Relaxed point defects in Mg2BiI (I-42d)

Each is one defect in a periodic cell, named by the atoms that it adds and removes. Nearby atoms may have rearranged, and its site needn't be the most stable one. Unless it was free, the lattice is the bulk crystal's, which may come from another functional.

One interstitial H atom (Bi12HI12Mg24, charge +1), loosely relaxed in r2SCAN:
49
Lattice="3.3011 -9.9034 -6.8699 3.3011 9.9034 -6.8699 9.9034 -3.3011 6.8699" pbc="T T T"
H 5.29 3.489 -10.974
Bi 6.592 -3.327 -10.302
Bi 6.913 3.1 -10.015
Mg 4.99 -4.832 -8.607
Mg 8.284 -1.96 -8.589
Mg 4.979 1.686 -8.409
Bi 9.706 3.256 -7.058
Bi 9.964 -3.336 -6.878
I 6.665 -6.665 -6.839
Bi 3.409 -3.412 -6.817
Bi 16.379 -3.255 -6.848
I 6.61 -0.105 -6.786
Mg 4.843 -8.338 -5.254
Mg 8.428 1.674 -5.152
Mg 8.565 -4.983 -5.145
Mg 15.044 -4.98 -5.127
Mg 4.711 -1.685 -5.078
Mg 11.346 -1.672 -5.149
Mg 4.699 4.893 -5.125
I 6.624 -9.952 -3.493
Bi 9.932 0.04 -3.496
Bi 9.908 6.49 -3.498
Bi 9.975 -6.615 -3.413
I 6.649 -3.261 -3.415
I 13.228 -3.305 -3.363
Bi 3.269 0.008 -3.43
I 6.599 3.275 -3.436
Mg 11.513 -11.795 -1.821
Mg 8.217 -8.009 -1.804
Mg 11.559 1.436 -1.752
Mg 8.358 -1.385 -1.711
Mg 1.527 -1.324 -1.744
Mg 4.985 1.362 -1.724
Mg 8.285 5.114 -1.723
Mg 11.615 -5.265 -1.634
Mg 4.943 -4.764 -1.637
I 9.819 -9.912 -0.097
I 9.912 -3.375 -0.026
I 3.223 -3.214 0.007
Bi 6.641 -0.042 -0.006
Bi 13.209 -0.001 -0.045
I 9.924 3.27 0.003
Mg 7.914 -5.008 1.519
Mg 11.594 -8.202 1.584
Mg 5.219 -1.675 1.722
Mg 11.784 -1.659 1.68
Mg 8.039 1.625 1.708
I 9.89 -6.631 3.372
I 9.897 -0.043 3.415

One interstitial H atom (Bi12HI12Mg24, charge -1), relaxed in r2SCAN:
49
Lattice="3.3011 -9.9034 -6.8699 3.3011 9.9034 -6.8699 9.9034 -3.3011 6.8699" pbc="T T T"
Bi 6.58 -3.297 -10.188
Mg 4.728 -4.772 -8.706
Mg 4.947 1.984 -8.632
Mg 7.678 -2.367 -7.783
I 6.526 -6.572 -7.005
Bi 10.14 -3.253 -6.917
I 6.599 0.19 -6.854
Bi 9.981 3.22 -6.836
Bi 3.328 3.342 -6.814
I 6.606 6.604 -6.781
H 6.725 -3.058 -6.217
Mg 8.127 -4.457 -5.352
Mg 5.14 -2.068 -5.449
Mg 4.846 -8.24 -5.136
Mg 15.211 -4.893 -5.097
Mg 11.367 -1.578 -5.132
Mg 8.523 1.673 -5.065
Mg 4.721 5 -5.061
Bi 9.607 -6.308 -3.656
Bi 3.484 -0.319 -3.7
I 6.59 -9.885 -3.464
Bi 3.358 -6.548 -3.473
I 13.25 -3.245 -3.435
Bi 9.886 -0.036 -3.354
I 6.589 3.292 -3.414
I 13.186 3.28 -3.402
I 6.555 -3.294 -3.026
Mg 8.222 -7.983 -1.898
Mg 11.381 -5.157 -1.868
Mg 1.748 -1.39 -1.802
Mg 4.802 1.272 -1.808
Mg 8.312 5.12 -1.781
Mg 11.545 -11.82 -1.688
Mg 11.535 1.426 -1.651
Mg 8.232 -1.378 -1.564
Mg 4.906 -5.247 -1.548
Bi 13.018 -6.566 -0.133
I 9.926 -9.876 -0.027
I 9.91 -3.264 0.025
Bi 0.113 0.022 -0.026
Bi 6.523 0.097 0.036
I 9.954 3.337 0.041
Mg 11.775 -8.22 1.697
Mg 8.068 -4.956 1.694
Mg 7.859 1.858 1.702
Mg 11.892 -1.733 1.751
Mg 5.146 -1.558 1.799
I 9.803 -0.057 3.322
Bi 6.629 -3.305 3.392

One interstitial H atom (Bi12HI12Mg24, atomic moments summing to 0.6 μB), loosely relaxed in r2SCAN:
49
Lattice="3.3011 -9.9034 -6.8699 3.3011 9.9034 -6.8699 9.9034 -3.3011 6.8699" pbc="T T T"
Bi 6.653 -3.339 -10.18
Mg 4.996 -4.869 -8.519
Mg 8.259 -1.923 -8.364
Bi 3.439 3.342 -7.026
I 6.879 -6.624 -6.895
Bi 16.475 -3.264 -6.85
Bi 9.806 3.133 -6.928
Bi 10.207 -2.991 -6.695
I 6.544 -0.173 -6.747
Bi 3.32 -3.804 -6.5
Mg 4.89 -8.18 -5.343
Mg 8.341 1.51 -5.179
Mg 8.809 -4.775 -5.106
Mg 4.756 -1.805 -5.081
Mg 4.714 4.947 -5.138
Mg 15.159 -4.941 -5.033
Mg 11.794 -1.321 -4.923
H 13.375 -0.255 -4.207
I 6.555 -9.904 -3.552
Bi 3.663 -6.317 -3.622
Bi 3.349 -0.029 -3.461
Bi 9.905 6.485 -3.522
Bi 10.028 -6.598 -3.408
Bi 9.886 0.048 -3.403
I 6.614 3.323 -3.428
I 13.152 3.302 -3.448
I 13.296 -3.444 -3.285
I 6.754 -3.282 -3.342
Mg 14.379 -0.811 -2.617
Mg 8.131 -7.996 -1.943
Mg 5.089 1.357 -1.778
Mg 8.391 -1.47 -1.653
Mg 1.632 -1.363 -1.731
Mg 5.062 -4.976 -1.601
Mg 11.429 1.492 -1.606
Mg 8.259 5.286 -1.631
Mg 11.628 -5.53 -1.412
I 9.887 -9.893 -0.487
I 10.005 -3.443 0.035
I 3.319 -3.242 0.004
Bi 6.696 -0.04 0.016
I 9.938 3.352 0.115
Mg 11.976 -1.705 1.546
Mg 7.964 -5.107 1.631
Mg 5.222 -1.635 1.738
Mg 11.195 -8.738 1.817
Mg 8.103 1.6 1.753
I 10.03 -0.089 3.338
Mg 8.317 -1.965 4.974
